Computed properties of Lu2O2Te (P-3m1)

Lu2O2Te was modelled from Ac2O2Se (P-3m1; itself a constructed crystal) by replacing Ac by Lu, then replacing Se by Te.

Structure relaxed by r2SCAN in our DFT code. Also run on that structure: the hybrid HSE06 (our DFT code) and the hybrid HISS+SOC (our DFT code). Relaxed separately: PBEsol (our DFT code).

Computing times, on virtual CPUs of a shared Intel Xeon server
Method | k-points | One run
r2SCAN (our DFT code) | 9×9×4 | 68 s on 1 CPU
PBEsol (our DFT code) | 9×9×4 | 51 s on 1 CPU
r2SCAN+D3(BJ) (our DFT code) | 9×9×4 | 2 min on 1 CPU
HSE06 (our DFT code) | 5×5×2 | 62 s on 1 CPU
HISS+SOC (our DFT code) | 5×5×2 | 4.5 min on 2 CPUs
One run is the wall time to compute the 5-atom cell from scratch, at fixed geometry with those k-points, plus any analysis of its bands, orbitals and charges, which differs between methods.

HISS is a doubly range-separated hybrid on PBE, with exact exchange only at middle range.

data_Lu2O2Te
_symmetry_space_group_name_H-M 'P-3m1'
_symmetry_Int_Tables_number 164
_cell_length_a 3.818
_cell_length_b 3.818
_cell_length_c 7.063
_cell_angle_alpha 90
_cell_angle_beta 90
_cell_angle_gamma 120
loop_
_atom_site_label
_atom_site_fract_x
_atom_site_fract_y
_atom_site_fract_z
O1 0.3333 0.6667 0.3807
Te1 0 0 0
Lu1 0.6667 0.3333 0.306

Lu has 4 O at 2.21 to 2.27 and 3 Te at 3.09 Å.

Band gap (eV): r2SCAN gives 0.68, HSE06 gives 1.05, PBEsol gives 0.21, HISS+SOC gives 0.98
Formation energy (eV/atom): r2SCAN gives −3.087, PBEsol gives −2.856
Volume per atom (Å³): r2SCAN gives 17.83, PBEsol gives 17.41
Bulk modulus (GPa): PBEsol gives 113
Harmonic-mean electron mass (m_e): r2SCAN gives 0.365
Harmonic-mean hole mass (m_e): r2SCAN gives 0.36
Shear modulus (GPa): PBEsol gives 66
Debye temperature from elasticity (K): PBEsol gives 333
Highest TO phonon at Γ (cm⁻¹): r2SCAN gives 479, PBEsol gives 465

In r2SCAN the gap is indirect; the valence edge is mainly Te p. TM in the program VASP has no result, as its relaxation didn't settle in 14 steps.

At 0 K, r2SCAN finds no imaginary vibration at the zone centre.